Relaxed point defects in YIr3B (Pm-3m)

Each is one defect in a periodic cell, named by the atoms that it adds and removes. Nearby atoms may have rearranged, and its site needn't be the most stable one. Unless it was free, the lattice is the bulk crystal's, which may come from another functional.

One Y vacancy (B10Ir30Y9), relaxed in r2SCAN:
49
Lattice="8.3984 0 -4.1992 4.1992 0 8.3984 0 -8.3984 4.1992" pbc="T T T"
Ir 8.313 -1.49 -2.695
B 6.35 -2.072 -2.124
Y 4.225 -4.216 0
Y 8.373 -4.173 -0.039
Ir 2.239 -2.085 0.014
Ir 6.254 -2.077 0.005
Ir 8.443 -7.309 1.148
Ir 8.453 -2.108 2.025
Ir 6.156 -8.326 2.068
B 2.224 -6.368 2.126
Ir 4.287 -6.278 2.141
B 6.995 -6.254 2.121
Ir 6.225 -4.26 2.126
Ir 2.235 -4.214 2.146
Ir 10.48 -4.211 2.096
B 1.814 -2.166 2.105
Ir 6.305 -0.008 2.089
Ir 10.405 -0.03 2.081
B 9.949 -6.352 2.175
Ir 4.189 -2.109 2.169
B 6.347 -2.144 2.159
Ir 2.238 -0.04 2.154
Y 8.376 -8.306 4.094
Ir 6.208 -6.274 4.143
Y 8.395 -4.325 4.092
Ir 10.328 -2.125 4.134
Y 4.225 -8.397 4.239
Ir 2.179 -6.258 4.231
Ir 10.617 -6.299 4.185
Ir 2.073 -2.1 4.237
Y 4.222 -4.102 4.327
Ir 6.423 -2.153 4.283
Y 4.26 -0.087 4.308
Ir 10.423 -4.207 6.238
Ir 8.366 -6.351 6.262
B 6.197 -6.259 6.263
B 10.523 -6.332 6.306
Ir 6.412 -4.149 6.289
B 5.638 -2.17 6.303
B 2.704 -2.144 6.27
Ir 8.397 -2.133 6.287
Ir 4.118 -6.29 6.372
Ir 6.398 -0.064 6.369
Ir 4.178 -1.169 7.309
Y 8.348 -8.385 8.38
Ir 6.271 -6.276 8.401
Ir 10.448 -6.33 8.391
Y 4.234 -4.115 8.361
Ir 4.271 -6.281 10.543
